Relaxed surfaces of TiTa3N4 (P-6m2)

Miller indices refer to the conventional cell with roughly a = 5.8 Å, c = 2.9 Å. A slab's termination, or an adsorbate's site, needn't be the most stable one. Unless it was free, the lattice is the bulk crystal's, which may come from another functional.

A (10-10) slab (12 N, 9 Ta and 3 Ti atoms, net moment 1.1 μB), relaxed in r2SCAN with the first 8 atoms held:
24
Lattice="2.8401 0 0 0 5.8517 0 0 0 28.4178" pbc="T T F"
Ta 0 0 12.534
Ti 0 2.926 12.518
N 1.42 1.466 13.36
N 1.42 4.385 13.36
Ta 0 1.448 15.043
Ta 0 4.403 15.043
N 1.42 0 15.9
N 1.42 2.926 15.896
Ti 0 0 7.542
Ta 0 2.926 7.508
N 1.42 1.455 8.238
N 1.42 4.397 8.238
Ta 0 1.473 9.983
Ta 0 4.379 9.983
N 1.42 0 10.832
N 1.42 2.926 10.832
Ti 0 0 17.575
Ta 0 2.926 17.609
N 1.42 1.468 18.439
N 1.42 4.384 18.439
Ta 0 1.481 20.17
Ta 0 4.37 20.17
N 1.42 0 20.747
N 1.42 2.926 20.81

A (11-20) slab (16 N, 12 Ta and 4 Ti atoms), relaxed in r2SCAN:
32
Lattice="2.8401 0 0 0 10.1354 0 0 0 26.6101" pbc="T T F"
N 1.42 6.031 7.604
Ta 0 7.504 7.57
Ta 0 5.049 8.924
N 1.42 8.472 8.896
Ti 0 10.012 9.038
N 1.42 3.493 9.082
N 1.42 0.852 10.293
Ta 0 2.588 10.348
N 1.42 5.902 10.395
Ta 0 7.575 10.413
Ta 0 0.009 11.836
N 1.42 3.37 11.836
Ti 0 5.061 11.855
N 1.42 8.437 11.872
N 1.42 0.831 13.284
Ta 0 2.517 13.272
N 1.42 5.898 13.326
Ta 0 7.585 13.339
N 1.42 3.369 14.738
Ta 0 5.077 14.774
N 1.42 8.438 14.775
Ti 0 10.129 14.755
N 1.42 0.835 16.215
Ta 0 2.507 16.197
N 1.42 5.92 16.318
Ta 0 7.656 16.262
N 1.42 8.561 17.528
Ti 0 4.945 17.572
N 1.42 3.404 17.714
Ta 0 10.116 17.686
N 1.42 0.964 19.006
Ta 0 2.436 19.04

A (21-30) slab (24 N, 18 Ta and 6 Ti atoms, net moment 0.7 μB), relaxed in r2SCAN with the first 20 atoms held:
48
Lattice="2.8401 0 0 0 15.482 0 0 0 27.6573" pbc="T T F"
N 1.42 6.633 11.581
N 1.42 14.376 11.584
Ta 0 3.307 12.21
Ti 0 11.059 12.223
N 1.42 1.657 12.546
N 1.42 9.404 12.541
Ta 0 6.099 13.177
Ta 0 13.818 13.196
N 1.42 4.423 13.5
N 1.42 12.162 13.497
Ti 0 1.106 14.138
Ta 0 8.836 14.125
N 1.42 7.187 14.461
N 1.42 14.933 14.457
Ta 0 3.865 15.112
Ta 0 11.628 15.093
N 1.42 2.209 15.412
N 1.42 9.953 15.415
Ta 0 14.365 16.041
Ti 0 6.635 16.053
Ta 0 12.629 7.546
N 1.42 11.191 7.872
Ti 0 15.457 8.485
N 1.42 13.864 8.633
Ta 0 2.768 9.394
Ta 0 10.484 9.357
N 1.42 1.131 9.609
N 1.42 8.988 9.821
Ta 0 13.271 10.307
Ti 0 5.457 10.417
N 1.42 3.883 10.599
N 1.42 11.619 10.627
Ta 0 8.346 11.245
Ta 0 0.565 11.267
N 1.42 4.958 16.378
N 1.42 12.718 16.447
Ta 0 1.65 17.037
Ta 0 9.361 17.007
N 1.42 0.043 17.092
N 1.42 7.704 17.331
Ti 0 12.017 17.916
Ta 0 4.349 17.986
N 1.42 2.784 18.124
N 1.42 10.497 18.338
Ta 0 7.091 18.938
N 1.42 5.553 19.047
Ta 0 9.758 19.817
N 1.42 8.309 20.051

A (40-41) slab (36 N, 27 Ta and 9 Ti atoms, net moment 0.8 μB), relaxed in r2SCAN with the first 24 atoms held:
72
Lattice="5.8517 0 0 2.9258 12.4394 0 0 0 24.3603" pbc="T T F"
Ti 2.926 0.529 10.929
Ta 5.852 0.522 10.944
Ta 4.374 6.752 10.921
Ta 7.329 6.752 10.921
N 2.926 5.106 11.125
N 5.852 5.108 11.122
N 4.392 11.328 11.12
N 7.311 11.328 11.12
Ti 2.926 3.123 12.086
Ta 5.852 3.116 12.101
Ta 4.374 9.346 12.078
Ta 7.329 9.346 12.078
N 1.466 1.483 12.277
N 4.385 1.483 12.277
N 2.926 7.7 12.282
N 5.852 7.702 12.279
Ti 2.926 5.717 13.243
Ta 4.374 11.94 13.235
Ta 7.329 11.94 13.235
Ta 5.852 5.71 13.258
N 1.466 4.076 13.434
N 4.385 4.076 13.434
N 2.926 10.294 13.439
N 5.852 10.295 13.436
Ti 5.851 4.908 7.615
Ta 2.926 4.969 7.569
Ta 4.406 11.174 7.575
Ta 7.301 11.177 7.574
N 1.472 3.571 7.729
N 4.38 3.571 7.729
N 2.926 9.77 7.719
N 5.854 9.8 7.738
Ta 1.464 1.559 8.569
Ta 4.386 1.559 8.57
Ta 2.926 7.766 8.573
Ti 5.852 7.844 8.643
N 1.464 6.171 8.703
N 4.387 6.169 8.705
N 5.852 12.393 8.665
N 2.926 12.365 8.765
Ta 1.47 4.14 9.814
Ta 4.382 4.14 9.814
Ta 2.926 10.364 9.817
Ti 5.853 10.37 9.831
N 2.924 2.458 9.945
N 5.851 2.477 9.957
N 4.393 8.702 9.951
N 7.311 8.702 9.952
Ta 1.449 2.114 14.368
Ta 4.403 2.114 14.368
Ti 2.926 8.329 14.373
Ta 5.852 8.319 14.376
N 2.926 0.446 14.563
N 5.852 0.45 14.568
N 4.385 6.664 14.579
N 7.318 6.665 14.579
Ta 1.451 4.673 15.617
Ta 4.4 4.673 15.617
Ti 2.926 10.855 15.605
Ta 5.852 10.874 15.643
N 2.926 3 15.737
N 5.852 3.011 15.723
N 4.393 9.212 15.714
N 7.31 9.211 15.714
Ti 5.852 0.911 16.568
Ta 2.926 1.051 16.614
Ta 4.39 7.312 16.597
Ta 7.314 7.312 16.597
N 2.926 5.768 16.686
N 5.852 5.761 16.701
N 4.401 12.015 16.666
N 7.302 12.015 16.666
